Relaxed structures: KLa2TaO6

In KLa2TaO6, one O atom in 24 (site 1 of 4) was replaced by F, S or Cl. All runs used one cell of 40 atoms, in which the atoms and the lattice relaxed.

KLa2TaO6 (C2/m), relaxed in HSE06:
{"group": "C2/m", "cell": {"a": 12.765, "b": 5.79, "c": 8.901, "beta": 106.15}, "sites": [["K", "4i", 0.1152, 0, 0.4818], ["La", "4i", 0.0886, 0.5, 0.2065], ["La", "4i", 0.129, 0, 0.9279], ["O", "4g", 0, 0.2524, 0], ["O", "4i", 0.177, 0.5, 0.5069], ["O", "8j", 0.0497, 0.2712, 0.7083], ["O", "8j", 0.2371, 0.2298, 0.1692], ["Ta", "4i", 0.1598, 0.5, 0.7047]]}

KLa2TaO6 (C2/m), relaxed in PBEsol:
{"group": "C2/m", "cell": {"a": 12.677, "b": 5.749, "c": 8.842, "beta": 106.14}, "sites": [["K", "4i", 0.1151, 0, 0.4813], ["La", "4i", 0.0895, 0.5, 0.2068], ["La", "4i", 0.1294, 0, 0.9276], ["O", "4g", 0, 0.2521, 0], ["O", "4i", 0.1774, 0.5, 0.5047], ["O", "8j", 0.0482, 0.2689, 0.7066], ["O", "8j", 0.237, 0.2316, 0.1681], ["Ta", "4i", 0.1592, 0.5, 0.704]]}

KLa2TaO6 (C2/m), relaxed in r2SCAN0:
{"group": "C2/m", "cell": {"a": 12.732, "b": 5.777, "c": 8.857, "beta": 106.16}, "sites": [["K", "4i", 0.1143, 0, 0.4813], ["La", "4i", 0.0896, 0.5, 0.2077], ["La", "4i", 0.129, 0, 0.9273], ["O", "4g", 0, 0.2523, 0], ["O", "4i", 0.1778, 0.5, 0.5059], ["O", "8j", 0.0494, 0.2712, 0.7059], ["O", "8j", 0.2378, 0.2295, 0.1699], ["Ta", "4i", 0.1593, 0.5, 0.7032]]}

F substituting for O (site 1 of 4) in KLa2TaO6 (C2/m), 1 in 24, spin-polarized, relaxed in HSE06:
40
Lattice="6.377 -2.8893 0.0138 3.9369 2.904 8.555 -2.4545 -5.7954 8.5384" pbc="T T T"
O 2.579 -1.323 1.52
O 5.045 -1.289 2.399
K 6.682 -2.899 4.1
O 2.946 0 4.229
O 0.988 -2.904 4.344
K 3.625 -2.852 4.398
O 5.264 -4.441 6.036
Ta 0.301 -2.885 6.042
O 5.291 -1.344 6.002
Ta 6.69 -0.012 6.078
O -1.119 -4.207 6.166
La 3.288 -5.714 6.724
La 3.351 0.016 6.791
O 7.764 -1.375 7.041
O 1.35 -4.236 7.076
O 1.286 -1.573 7.125
La -0.54 -5.946 7.905
La 5.753 -2.85 7.927
O 3.872 -1.462 8.549
O 3.881 1.522 8.545
F 3.938 -7.248 8.571
O 3.945 -4.404 8.573
La 2.096 -2.898 9.17
La 8.318 -0.062 9.16
O 0.137 -4.467 9.987
O 6.526 -1.591 10.035
O 6.527 -4.232 10.05
La 4.567 0.019 10.253
La 4.583 -5.718 10.42
O 8.937 -1.56 11.045
Ta 1.172 -5.769 11.068
O 2.581 -4.435 11.063
Ta 7.558 -2.905 11.113
O 2.585 -1.33 11.059
K 4.219 -2.858 12.692
O 6.855 -2.873 12.81
O 4.946 -5.762 12.883
K 1.179 -2.892 13.05
O 2.857 -4.431 14.554
O 5.366 -4.423 15.591

F substituting for O (site 1 of 4) in KLa2TaO6 (C2/m), 1 in 24, spin-polarized, relaxed in PBEsol:
40
Lattice="6.3375 -2.871 0.0141 3.9107 2.8806 8.4983 -2.4359 -5.7524 8.4821" pbc="T T T"
O 2.561 -1.334 1.504
O 5.032 -1.304 2.411
K 6.643 -2.88 4.066
O 2.918 -0.001 4.217
O 0.988 -2.885 4.289
K 3.6 -2.833 4.38
O 5.217 -4.399 5.982
Ta 0.292 -2.863 5.991
O 5.243 -1.344 5.962
Ta 6.647 -0.013 6.019
O -1.127 -4.191 6.106
La 3.258 -5.68 6.685
La 3.312 0.013 6.748
O 1.336 -4.215 7.034
O 7.703 -1.367 7.017
O 1.287 -1.55 7.073
La -0.519 -5.879 7.857
La 5.727 -2.839 7.877
F 3.921 -7.201 8.513
O 3.922 -4.367 8.511
O 3.857 -1.452 8.494
O 3.87 1.508 8.491
La 2.078 -2.878 9.109
La 8.285 -0.062 9.113
O 0.131 -4.425 9.917
O 6.485 -4.211 9.965
O 6.477 -1.564 9.965
La 4.54 0.014 10.202
La 4.563 -5.681 10.341
Ta 1.175 -5.733 10.994
O 2.584 -4.393 11
Ta 7.511 -2.884 11.038
O 8.894 -1.536 10.993
O 2.578 -1.336 10.999
K 4.193 -2.837 12.598
O 6.794 -2.86 12.738
O 4.932 -5.729 12.776
K 1.179 -2.875 12.959
O 2.833 -4.392 14.459
O 5.326 -4.398 15.498

F substituting for O (site 1 of 4) in KLa2TaO6 (C2/m), 1 in 24, spin-polarized, relaxed in r2SCAN:
40
Lattice="6.3848 -2.8923 0.0171 3.9451 2.9048 8.5492 -2.4519 -5.7989 8.5299" pbc="T T T"
O 2.585 -1.327 1.527
O 5.056 -1.297 2.424
K 6.688 -2.9 4.092
O 2.941 0 4.239
O 1 -2.909 4.324
K 3.636 -2.856 4.4
O 5.273 -4.441 6.011
Ta 0.301 -2.887 6.022
O 5.299 -1.348 5.983
O -1.12 -4.215 6.138
Ta 6.7 -0.013 6.063
La 3.289 -5.722 6.714
La 3.347 0.013 6.78
O 7.77 -1.378 7.039
O 1.348 -4.241 7.066
O 1.293 -1.572 7.106
La -0.532 -5.938 7.897
La 5.769 -2.856 7.92
O 3.882 -1.465 8.545
O 3.892 1.525 8.543
F 3.95 -7.256 8.566
O 3.955 -4.409 8.566
La 2.099 -2.9 9.167
La 8.34 -0.06 9.162
O 0.143 -4.469 9.984
O 6.545 -4.237 10.039
O 6.536 -1.591 10.036
La 4.582 0.017 10.263
La 4.603 -5.725 10.416
Ta 1.184 -5.774 11.07
O 2.591 -4.433 11.074
Ta 7.573 -2.907 11.114
O 8.953 -1.557 11.063
O 2.592 -1.337 11.072
K 4.225 -2.862 12.677
O 6.852 -2.88 12.808
O 4.972 -5.769 12.864
K 1.194 -2.893 13.043
O 2.871 -4.431 14.532
O 5.383 -4.432 15.575

F substituting for O (site 1 of 4) in KLa2TaO6 (C2/m), 1 in 24, spin-polarized, relaxed in r2SCAN0:
40
Lattice="6.363 -2.8822 0.0143 3.9285 2.8958 8.5106 -2.4484 -5.7815 8.4947" pbc="T T T"
O 2.578 -1.316 1.52
O 5.033 -1.286 2.403
K 6.658 -2.889 4.075
O 2.926 -0.002 4.216
O 0.998 -2.901 4.309
K 3.627 -2.847 4.376
O 5.258 -4.43 5.983
Ta 0.3 -2.878 5.996
O 5.282 -1.34 5.954
Ta 6.673 -0.012 6.041
O -1.116 -4.197 6.116
La 3.275 -5.704 6.681
La 3.335 0.014 6.747
O 1.337 -4.224 7.037
O 7.744 -1.375 6.997
O 1.282 -1.571 7.076
La -0.541 -5.925 7.862
La 5.743 -2.844 7.883
F 3.932 -7.232 8.528
O 3.938 -4.397 8.529
O 3.86 -1.462 8.509
O 3.87 1.523 8.503
La 2.09 -2.892 9.127
La 8.302 -0.058 9.114
O 0.139 -4.46 9.942
O 6.524 -4.22 9.995
O 6.514 -1.591 9.99
La 4.564 0.017 10.216
La 4.583 -5.708 10.376
Ta 1.171 -5.755 11.025
O 2.571 -4.424 11.024
O 8.915 -1.557 11.008
O 2.577 -1.329 11.025
Ta 7.543 -2.899 11.066
K 4.2 -2.857 12.624
O 6.823 -2.868 12.747
O 4.949 -5.747 12.814
K 1.185 -2.884 12.989
O 2.856 -4.419 14.464
O 5.361 -4.415 15.503

S substituting for O (site 1 of 4) in KLa2TaO6 (C2/m), 1 in 24, relaxed in PBEsol:
40
Lattice="6.4077 -2.9185 -0.0046 3.9183 2.905 8.5412 -2.4816 -5.8332 8.5545" pbc="T T T"
O 2.641 -1.393 1.454
O 5.05 -1.337 2.578
K 6.709 -2.917 4.043
O 2.912 0.031 4.207
O 1.031 -2.868 4.312
K 3.648 -2.819 4.38
O -1.082 -4.22 5.947
O 5.291 -4.452 6.001
Ta 0.294 -2.902 6.001
Ta 6.684 -0.056 6.021
O 5.247 -1.367 6.056
La 3.31 -5.609 6.613
La 3.291 -0.021 6.807
O 1.339 -4.271 7.027
O 7.66 -1.392 7.144
O 1.28 -1.592 7.152
La -0.446 -5.974 7.908
La 5.738 -2.921 7.917
S 3.942 -7.272 8.539
O 3.913 -4.296 8.544
O 3.914 -1.445 8.551
O 3.912 1.372 8.554
La 2.07 -2.934 9.158
La 8.339 -0.148 9.217
O 0.288 -4.545 9.902
O 6.526 -4.28 9.984
O 6.494 -1.628 10.007
La 4.506 -0.011 10.298
La 4.571 -5.621 10.474
O 2.537 -1.358 11.043
Ta 1.19 -5.841 11.081
O 2.609 -4.477 11.116
Ta 7.524 -2.966 11.073
O 8.924 -1.619 11.051
K 4.157 -2.849 12.698
O 6.766 -2.977 12.752
O 4.959 -5.897 12.893
K 1.159 -2.95 13.091
O 2.796 -4.547 14.597
O 5.196 -4.565 15.636

S substituting for O (site 1 of 4) in KLa2TaO6 (C2/m), 1 in 24, relaxed in r2SCAN:
40
Lattice="6.4605 -2.9427 -0.0001 3.9556 2.9273 8.597 -2.495 -5.8793 8.6063" pbc="T T T"
O 2.669 -1.397 1.478
O 5.078 -1.34 2.61
K 6.759 -2.94 4.073
O 2.935 0.032 4.229
O 1.047 -2.89 4.346
K 3.688 -2.845 4.413
O 5.348 -4.499 6.035
O -1.073 -4.243 5.967
Ta 0.302 -2.927 6.029
O 5.31 -1.372 6.092
Ta 6.744 -0.057 6.058
La 3.341 -5.652 6.647
La 3.323 -0.022 6.845
O 1.351 -4.3 7.053
O 1.291 -1.615 7.183
O 7.724 -1.394 7.182
La -0.441 -6.025 7.957
La 5.786 -2.947 7.967
S 3.985 -7.327 8.595
O 3.948 -4.323 8.598
O 3.951 -1.454 8.606
O 3.95 1.374 8.612
La 2.094 -2.959 9.217
La 8.416 -0.153 9.283
O 0.308 -4.59 9.979
O 6.588 -4.307 10.066
O 6.56 -1.651 10.084
La 4.55 -0.013 10.37
La 4.616 -5.664 10.554
O 8.988 -1.642 11.132
O 2.55 -1.36 11.118
Ta 1.207 -5.888 11.16
O 2.632 -4.524 11.198
Ta 7.59 -2.991 11.152
O 6.827 -3.003 12.826
K 4.193 -2.873 12.777
O 5.013 -5.945 12.987
K 1.186 -2.972 13.175
O 2.843 -4.592 14.685
O 5.243 -4.607 15.722

S substituting for O (site 1 of 4) in KLa2TaO6 (C2/m), 1 in 24, relaxed in r2SCAN0:
40
Lattice="6.44 -2.9384 -0.0023 3.9383 2.9189 8.5621 -2.4869 -5.8639 8.573" pbc="T T T"
O 2.666 -1.393 1.472
O 5.058 -1.333 2.6
K 6.731 -2.936 4.056
O 2.921 0.029 4.21
O 1.043 -2.882 4.332
K 3.68 -2.84 4.394
O -1.067 -4.228 5.941
O 5.333 -4.496 6.013
Ta 0.298 -2.921 6.003
Ta 6.722 -0.061 6.031
O 5.296 -1.365 6.065
La 3.327 -5.639 6.616
La 3.309 -0.023 6.816
O 1.339 -4.288 7.021
O 7.695 -1.388 7.149
O 1.278 -1.618 7.153
La -0.443 -6.014 7.927
La 5.762 -2.941 7.933
S 3.976 -7.304 8.561
O 3.93 -4.31 8.563
O 3.938 -1.451 8.571
O 3.934 1.373 8.577
La 2.087 -2.952 9.181
La 8.391 -0.157 9.243
O 0.314 -4.591 9.937
O 6.565 -4.294 10.026
O 6.54 -1.654 10.042
La 4.533 -0.014 10.33
La 4.599 -5.645 10.517
Ta 1.202 -5.876 11.118
Ta 7.562 -2.986 11.105
O 8.953 -1.645 11.084
O 2.532 -1.352 11.071
O 2.618 -4.519 11.156
K 4.17 -2.867 12.727
O 6.799 -2.994 12.768
O 4.998 -5.934 12.938
K 1.185 -2.967 13.123
O 2.837 -4.59 14.626
O 5.22 -4.605 15.66

Cl substituting for O (site 1 of 4) in KLa2TaO6 (C2/m), 1 in 24, spin-polarized, relaxed in HSE06:
40
Lattice="6.4464 -2.9546 0.0036 3.9469 2.9279 8.6154 -2.4578 -5.8442 8.5979" pbc="T T T"
O 2.649 -1.394 1.543
O 5.096 -1.282 2.511
K 6.746 -2.952 4.082
O 2.95 0.022 4.244
O 0.999 -2.88 4.364
K 3.655 -2.837 4.374
O 5.326 -4.49 6.054
O -1.101 -4.207 6.097
Ta 0.296 -2.904 6.059
O 5.329 -1.387 6.067
Ta 6.749 -0.075 6.128
La 3.331 -5.659 6.65
La 3.372 -0.01 6.85
O 1.385 -4.289 7.023
O 7.805 -1.439 7.121
O 1.257 -1.616 7.216
La -0.363 -6.147 7.95
La 5.767 -2.921 7.968
O 3.944 -4.386 8.625
O 3.898 -1.482 8.597
O 3.906 1.442 8.599
Cl 4.073 -7.364 8.662
La 2.095 -2.943 9.217
La 8.288 -0.198 9.236
O 0.318 -4.581 9.968
O 6.567 -4.308 10.116
O 6.536 -1.678 10.103
La 4.559 -0.001 10.306
La 4.604 -5.592 10.641
O 8.966 -1.629 11.087
O 2.563 -1.336 11.111
Ta 1.228 -5.833 11.158
O 2.641 -4.457 11.212
Ta 7.598 -2.987 11.169
K 4.218 -2.806 12.836
O 6.87 -2.943 12.855
O 5.032 -5.883 13.006
K 1.196 -2.935 13.216
O 2.918 -4.536 14.671
O 5.443 -4.517 15.644

Cl substituting for O (site 1 of 4) in KLa2TaO6 (C2/m), 1 in 24, spin-polarized, relaxed in PBEsol:
40
Lattice="6.3938 -2.9222 0.0033 3.9181 2.9041 8.5582 -2.4466 -5.7983 8.5444" pbc="T T T"
O 2.62 -1.378 1.518
O 5.067 -1.292 2.498
K 6.699 -2.918 4.047
O 2.928 0.018 4.236
O 1.003 -2.872 4.318
K 3.631 -2.805 4.357
O 5.27 -4.434 5.995
Ta 0.287 -2.878 6.016
O 5.269 -1.38 6.019
O -1.11 -4.193 6.053
Ta 6.692 -0.069 6.072
La 3.288 -5.608 6.608
La 3.327 -0.009 6.81
O 1.353 -4.261 7.019
O 7.732 -1.428 7.09
O 1.262 -1.585 7.158
La -0.366 -6.064 7.891
La 5.734 -2.89 7.919
O 3.869 -1.47 8.549
O 3.878 1.443 8.55
Cl 4.015 -7.299 8.587
O 3.921 -4.354 8.565
La 2.073 -2.914 9.164
La 8.233 -0.181 9.193
O 0.26 -4.504 9.934
O 6.527 -4.27 10.013
O 6.468 -1.64 10.048
La 4.533 0.002 10.254
La 4.59 -5.567 10.548
O 8.909 -1.593 11.044
Ta 1.21 -5.78 11.087
O 2.626 -4.412 11.133
Ta 7.54 -2.956 11.1
O 2.559 -1.343 11.06
K 4.177 -2.79 12.73
O 6.79 -2.939 12.784
O 4.996 -5.845 12.9
K 1.182 -2.911 13.129
O 2.874 -4.481 14.571
O 5.39 -4.479 15.552

Cl substituting for O (site 1 of 4) in KLa2TaO6 (C2/m), 1 in 24, spin-polarized, relaxed in r2SCAN:
40
Lattice="6.4448 -2.9481 0.0068 3.954 2.9297 8.6128 -2.4597 -5.8461 8.5935" pbc="T T T"
O 2.648 -1.381 1.549
O 5.097 -1.288 2.529
K 6.748 -2.942 4.075
O 1.014 -2.89 4.349
O 2.951 0.023 4.261
K 3.669 -2.832 4.381
O 5.326 -4.48 6.024
Ta 0.295 -2.902 6.043
O -1.103 -4.215 6.073
O 5.329 -1.383 6.052
Ta 6.751 -0.069 6.117
La 3.32 -5.654 6.637
La 3.359 -0.008 6.845
O 1.369 -4.289 7.038
O 7.802 -1.434 7.122
O 1.265 -1.608 7.194
La -0.361 -6.132 7.939
La 5.777 -2.918 7.965
Cl 4.063 -7.358 8.648
O 3.953 -4.387 8.618
O 3.899 -1.482 8.601
O 3.909 1.447 8.604
La 2.094 -2.94 9.22
La 8.296 -0.185 9.248
O 0.29 -4.556 9.999
O 6.586 -4.301 10.094
O 6.534 -1.667 10.112
La 4.573 0.002 10.321
La 4.63 -5.604 10.635
O 8.969 -1.615 11.117
O 2.571 -1.343 11.135
Ta 1.228 -5.826 11.167
O 2.645 -4.455 11.217
Ta 7.604 -2.982 11.175
K 4.213 -2.814 12.816
O 6.85 -2.959 12.854
O 5.046 -5.891 12.994
K 1.204 -2.932 13.214
O 2.921 -4.525 14.653
O 5.45 -4.513 15.629

Cl substituting for O (site 1 of 4) in KLa2TaO6 (C2/m), 1 in 24, spin-polarized, relaxed in r2SCAN0:
40
Lattice="6.4209 -2.9378 0.0041 3.936 2.9202 8.5776 -2.4558 -5.8291 8.5624" pbc="T T T"
O 2.64 -1.372 1.543
O 5.075 -1.278 2.51
K 6.717 -2.931 4.061
O 2.937 0.02 4.238
O 1.01 -2.885 4.337
K 3.659 -2.823 4.358
O 5.307 -4.47 6
Ta 0.29 -2.896 6.019
O 5.311 -1.377 6.028
O -1.101 -4.198 6.05
Ta 6.723 -0.069 6.097
La 3.3 -5.636 6.605
La 3.345 -0.008 6.816
O 1.354 -4.273 7.013
O 7.775 -1.43 7.086
O 1.253 -1.609 7.165
La -0.371 -6.121 7.909
La 5.748 -2.909 7.931
Cl 4.044 -7.331 8.613
O 3.933 -4.374 8.583
O 3.879 -1.476 8.568
O 3.887 1.447 8.571
La 2.084 -2.932 9.185
La 8.262 -0.182 9.205
O 0.282 -4.547 9.967
O 6.559 -4.284 10.056
O 6.513 -1.667 10.066
La 4.554 0.003 10.281
La 4.61 -5.589 10.598
Ta 1.217 -5.808 11.125
Ta 7.571 -2.972 11.129
O 8.929 -1.615 11.067
O 2.554 -1.335 11.09
O 2.626 -4.446 11.171
O 6.817 -2.944 12.796
K 4.183 -2.811 12.768
O 5.02 -5.87 12.95
K 1.195 -2.924 13.165
O 2.904 -4.516 14.595
O 5.427 -4.496 15.562
